Relaxed point defects in HfCu2BeTe4 (P-42m)

Each is one defect in a periodic cell, named by the atoms that it adds and removes. Nearby atoms may have rearranged, and its site needn't be the most stable one. Unless it was free, the lattice is the bulk crystal's, which may come from another functional.

Ta in place of one Hf atom (Be6Cu12Hf5TaTe24, charge -1, atomic moments summing to 1.2 μB), loosely relaxed in r2SCAN:
48
Lattice="5.9786 5.9786 -5.9707 -5.9786 -5.9786 -5.9707 -11.9572 5.9786 0" pbc="T T T"
Ta -0.002 -0.001 -11.887
Te -4.441 1.536 -10.323
Te 1.567 1.569 -10.32
Te -13.527 4.406 -10.321
Te -7.521 4.44 -10.324
Be -0.002 -0.001 -9.069
Be -5.971 -0.009 -8.956
Be -5.99 5.983 -8.956
Te -4.445 -1.534 -7.584
Te -13.494 1.531 -7.587
Te -7.503 1.522 -7.581
Te -1.518 1.517 -7.612
Te 1.535 4.444 -7.587
Te -10.443 4.461 -7.611
Te -4.456 4.454 -7.58
Te -7.515 7.508 -7.585
Cu -5.969 -3.007 -5.964
Cu -14.973 0.005 -5.96
Hf -11.98 0.005 -5.964
Cu -8.973 -0.001 -5.972
Hf -5.976 -0.019 -5.963
Cu -2.98 0.005 -5.974
Hf -0.002 -0.002 -5.984
Cu -11.953 2.993 -5.979
Cu -5.981 2.989 -5.975
Cu -0.008 2.982 -5.98
Cu -8.981 5.973 -5.974
Hf -5.984 5.995 -5.963
Cu -2.988 5.978 -5.971
Hf 0.019 5.971 -5.963
Cu 3.011 5.971 -5.958
Cu -5.992 8.984 -5.966
Te -7.519 -1.543 -4.352
Te -10.429 1.536 -4.355
Te -4.441 1.528 -4.356
Te -7.52 4.449 -4.356
Te -1.533 4.438 -4.355
Te -4.443 7.519 -4.354
Te 1.516 1.521 -4.349
Te -13.478 4.455 -4.35
Be -5.972 -0.014 -2.988
Be -0.002 -0.001 -2.963
Be -5.988 5.989 -2.989
Te -7.503 1.519 -1.611
Te -1.517 1.516 -1.596
Te -10.445 4.461 -1.597
Te -4.458 4.457 -1.61
Cu -5.981 2.988 -0.006

Ta in place of one Hf atom (Be6Cu12Hf5TaTe24, atomic moments summing to 0.7 μB), loosely relaxed in r2SCAN:
48
Lattice="5.9786 5.9786 -5.9707 -5.9786 -5.9786 -5.9707 -11.9572 5.9786 0" pbc="T T T"
Ta -0.002 -0.001 -11.919
Te -1.546 -1.543 -10.351
Te 1.54 1.539 -10.352
Te -4.443 1.533 -10.326
Te -7.518 4.443 -10.328
Be -5.979 -0.006 -8.953
Be -0.002 -0.002 -9.016
Be -5.981 5.982 -8.953
Te -4.446 -1.529 -7.579
Te -13.492 1.528 -7.577
Te -7.503 1.523 -7.582
Te -1.515 1.516 -7.603
Te 1.534 4.445 -7.579
Te -10.445 4.46 -7.603
Te -4.457 4.453 -7.581
Te -7.515 7.506 -7.58
Cu -5.971 -2.997 -5.975
Cu -14.963 -0.004 -5.971
Hf -11.964 0.003 -5.964
Cu -8.97 0.001 -5.974
Hf -5.974 -0.007 -5.963
Cu -2.983 0.005 -5.974
Hf -0.002 0 -5.973
Cu -11.958 2.99 -5.977
Cu -5.981 2.988 -5.974
Cu -0.004 2.987 -5.978
Cu -8.978 5.973 -5.975
Hf -5.987 5.982 -5.963
Cu -2.991 5.977 -5.973
Hf 0.003 5.973 -5.963
Cu 3 5.98 -5.971
Cu -5.991 8.973 -5.973
Te -7.514 -1.538 -4.361
Te -10.427 1.536 -4.358
Te -4.444 1.528 -4.357
Te -7.517 4.448 -4.358
Te -1.535 4.441 -4.357
Te -4.447 7.516 -4.359
Te -1.522 -1.522 -4.348
Te 1.517 1.519 -4.349
Be -5.973 -0.007 -2.981
Be -0.001 -0.002 -2.952
Be -5.987 5.982 -2.983
Te -7.504 1.522 -1.611
Te -1.516 1.518 -1.582
Te -10.444 4.455 -1.582
Te -4.456 4.455 -1.61
Cu -5.98 2.988 -0.007

Ta in place of one Hf atom (Be12Cu24Hf11TaTe48, charge +1), relaxed in r2SCAN:
96
Lattice="5.9786 -5.9786 -11.9413 -11.9572 5.9786 -5.9707 11.9572 5.9786 -5.9707" pbc="T T T"
Te 4.486 4.476 -22.323
Be 5.979 5.973 -20.874
Te 7.496 4.443 -19.538
Te 1.537 4.455 -19.539
Te 4.46 7.505 -19.547
Cu 8.971 0.011 -17.916
Cu 0.016 2.993 -17.918
Cu 5.96 2.983 -17.903
Cu 11.965 2.99 -17.928
Hf 0.008 5.98 -17.912
Cu 2.998 5.986 -17.916
Hf 5.979 5.977 -17.906
Te -4.481 1.494 -16.351
Te -1.536 -1.527 -16.295
Te 4.453 -1.537 -16.291
Te 10.423 -1.527 -16.293
Te 1.528 1.527 -16.29
Te 7.502 1.532 -16.289
Te 13.488 1.529 -16.292
Te -1.518 4.445 -16.292
Te 10.43 4.44 -16.297
Te 4.444 4.454 -16.288
Te 1.532 7.511 -16.286
Be -0.008 0.007 -14.928
Be 5.97 0 -14.93
Be 11.949 -0.003 -14.925
Be 0.009 5.973 -14.925
Be 5.972 5.981 -14.922
Te 1.527 -1.526 -13.574
Te 7.505 -1.539 -13.559
Te -1.541 1.525 -13.563
Te 4.451 1.532 -13.564
Te 10.424 1.525 -13.553
Te 1.526 4.444 -13.552
Te -4.447 4.451 -13.57
Te 7.511 4.458 -13.561
Te -1.525 7.511 -13.565
Te 4.446 7.507 -13.549
Te 1.497 10.463 -13.509
Cu 2.992 0.004 -11.956
Cu -5.964 2.99 -11.951
Cu 5.978 -2.999 -11.935
Cu -2.993 -0.007 -11.932
Hf -0.002 -0.004 -11.946
Hf 5.978 0 -11.943
Cu 8.969 -0.014 -11.927
Cu -0.009 2.981 -11.937
Cu 5.984 2.993 -11.95
Cu 11.957 2.983 -11.929
Hf -5.98 5.972 -11.941
Cu -2.984 5.986 -11.944
Hf 0 5.976 -11.938
Cu 2.988 5.971 -11.928
Hf 5.984 5.98 -11.932
Cu 8.974 5.999 -11.941
Cu 0.005 8.969 -11.95
Ta 0.002 11.954 -11.94
Te 4.443 -1.534 -10.326
Te -4.451 1.528 -10.318
Te 1.527 1.525 -10.326
Te 7.504 1.526 -10.32
Te -7.507 4.438 -10.32
Te -1.535 4.449 -10.324
Te 4.453 4.446 -10.318
Te 10.425 4.457 -10.31
Te -4.453 7.502 -10.318
Te 1.522 7.511 -10.316
Te 7.509 7.514 -10.309
Be -0.004 -0.004 -8.961
Be 5.973 0 -8.955
Be -5.979 5.965 -8.955
Be -0.016 5.976 -8.951
Be 5.975 5.981 -8.956
Te 1.523 -1.535 -7.586
Te -1.526 1.532 -7.595
Te 4.443 1.524 -7.583
Te -4.453 4.441 -7.586
Te 7.506 4.439 -7.587
Te 1.528 4.455 -7.595
Te -7.503 7.512 -7.595
Te -1.54 7.504 -7.587
Te 4.451 7.51 -7.594
Hf -0.001 0.001 -5.974
Cu 2.987 -0.017 -5.959
Cu -5.979 2.984 -5.963
Cu 0.002 2.992 -5.981
Cu 5.974 2.979 -5.958
Cu -8.959 5.986 -5.98
Hf -5.975 5.978 -5.97
Cu -2.994 5.966 -5.96
Hf 0.001 5.978 -5.969
Hf 5.977 5.977 -5.971
Cu 8.963 5.967 -5.962
Te 1.523 1.525 -4.337
Be -0.007 0.001 -3.008
Te -1.503 1.493 -1.555

Ta in place of one Hf atom (Be6Cu12Hf5TaTe24, charge +1), relaxed in HSE06:
48
Lattice="5.9786 5.9786 -5.9707 -5.9786 -5.9786 -5.9707 -11.9572 5.9786 0" pbc="T T T"
Ta -0.002 -0.002 -11.933
Te 1.482 1.487 -10.369
Te -13.444 4.487 -10.37
Te -4.456 1.513 -10.315
Te -7.504 4.463 -10.315
Be -5.983 -0.01 -8.954
Be -5.977 5.986 -8.954
Be -0.003 -0.003 -8.932
Te -4.458 -1.531 -7.603
Te -13.478 1.53 -7.603
Te -7.489 1.509 -7.602
Te -1.523 1.504 -7.614
Te 1.516 4.446 -7.603
Te -10.438 4.471 -7.614
Te -4.471 4.466 -7.603
Te -7.503 7.507 -7.604
Cu -5.987 -2.999 -5.978
Cu -14.943 0.014 -5.97
Hf -11.955 0.009 -5.964
Cu -8.966 0 -5.974
Hf -5.973 -0.003 -5.965
Cu -2.993 -0.014 -5.963
Hf -0.002 -0.001 -5.966
Cu -11.946 2.996 -5.973
Cu -5.98 2.988 -5.975
Cu -0.016 2.98 -5.973
Cu -8.967 5.99 -5.964
Hf -5.987 5.979 -5.965
Cu -2.995 5.976 -5.975
Hf -0.006 5.968 -5.964
Cu 2.981 5.962 -5.969
Cu -5.975 8.973 -5.979
Te -7.498 -1.528 -4.343
Te -10.431 1.526 -4.337
Te -4.453 1.518 -4.337
Te 1.51 1.519 -4.326
Te -13.47 4.457 -4.326
Te -7.507 4.459 -4.337
Te -1.53 4.45 -4.337
Te -4.462 7.505 -4.343
Be -5.974 -0.002 -2.985
Be -0.002 -0.002 -2.996
Be -5.987 5.979 -2.986
Te -7.494 1.507 -1.632
Te -1.491 1.474 -1.57
Te -10.47 4.502 -1.57
Te -4.466 4.47 -1.632
Cu -5.98 2.989 -0.015

Ta in place of one Hf atom (Be6Cu12Hf5TaTe24, atomic moments summing to 0.7 μB), relaxed in HSE06:
48
Lattice="5.9786 5.9786 -5.9707 -5.9786 -5.9786 -5.9707 -11.9572 5.9786 0" pbc="T T T"
Ta -0.002 -0.001 -11.904
Te -4.456 1.514 -10.312
Te 1.51 1.515 -10.329
Te -13.472 4.46 -10.329
Te -7.505 4.463 -10.313
Be -5.98 -0.006 -8.952
Be -0.003 -0.002 -9.006
Be -5.981 5.983 -8.952
Te -4.466 -1.527 -7.604
Te -13.476 1.524 -7.605
Te -7.493 1.51 -7.597
Te -1.522 1.502 -7.619
Te -10.441 4.474 -7.618
Te -4.469 4.467 -7.598
Te 1.515 4.454 -7.605
Te -7.496 7.505 -7.604
Cu -5.977 -3.009 -5.973
Cu -14.956 0.021 -5.966
Hf -11.963 0.006 -5.964
Cu -8.969 -0.002 -5.966
Hf -5.977 -0.009 -5.963
Cu -2.991 -0.012 -5.974
Hf -0.002 0 -5.974
Cu -11.949 3 -5.983
Cu -5.981 2.989 -5.97
Cu -0.014 2.977 -5.984
Cu -8.971 5.989 -5.974
Hf -5.984 5.986 -5.963
Cu -2.992 5.979 -5.966
Hf 0.002 5.972 -5.964
Cu 2.994 5.955 -5.965
Cu -5.984 8.985 -5.974
Te -7.498 -1.529 -4.34
Te -10.439 1.526 -4.339
Te -4.455 1.514 -4.34
Te 1.507 1.514 -4.337
Te -13.469 4.464 -4.336
Te -7.506 4.464 -4.34
Te -1.523 4.451 -4.339
Te -4.463 7.506 -4.34
Be -5.976 -0.005 -2.982
Be -0.002 -0.001 -2.961
Be -5.985 5.983 -2.982
Te -7.494 1.509 -1.63
Te -1.498 1.477 -1.59
Te -10.464 4.499 -1.59
Te -4.467 4.469 -1.63
Cu -5.98 2.989 -0.005

Ta in place of one Hf atom (Be6Cu12Hf5TaTe24, charge -1, atomic moments summing to 1.2 μB), relaxed in HSE06:
48
Lattice="5.9786 5.9786 -5.9707 -5.9786 -5.9786 -5.9707 -11.9572 5.9786 0" pbc="T T T"
Ta -0.002 -0.001 -11.889
Te -4.453 1.518 -10.306
Te 1.531 1.539 -10.298
Te -13.492 4.437 -10.297
Te -7.508 4.457 -10.306
Be -0.002 -0.002 -9.057
Be -5.969 -0.008 -8.953
Be -5.992 5.985 -8.953
Te -4.464 -1.532 -7.605
Te -13.48 1.525 -7.61
Te -7.491 1.507 -7.597
Te -1.519 1.5 -7.631
Te -10.442 4.475 -7.631
Te -4.47 4.469 -7.598
Te 1.519 4.451 -7.611
Te -7.497 7.508 -7.606
Cu -5.98 -3.023 -5.96
Hf -11.981 0.007 -5.964
Cu -8.974 -0.002 -5.964
Hf -5.98 -0.025 -5.963
Cu -2.987 -0.009 -5.981
Hf -0.002 -0.001 -5.988
Cu -11.946 3.004 -5.991
Cu -5.98 2.988 -5.971
Cu -0.014 2.972 -5.991
Cu -8.974 5.985 -5.981
Hf -5.981 6.002 -5.963
Cu -2.987 5.978 -5.964
Hf 0.021 5.969 -5.964
Cu -5.982 8.999 -5.961
Cu -0.002 8.967 -5.969
Cu -14.968 0.025 -5.949
Cu 3.007 5.951 -5.948
Te -7.507 -1.533 -4.334
Te -10.447 1.525 -4.342
Te -4.457 1.507 -4.344
Te 1.507 1.511 -4.343
Te -13.467 4.465 -4.342
Te -7.504 4.469 -4.344
Te -1.514 4.451 -4.342
Te -4.454 7.508 -4.335
Be -5.976 -0.016 -2.985
Be -0.002 -0.001 -2.966
Be -5.985 5.992 -2.986
Te -7.489 1.505 -1.626
Te -1.502 1.476 -1.606
Te -10.459 4.5 -1.606
Te -4.472 4.47 -1.627
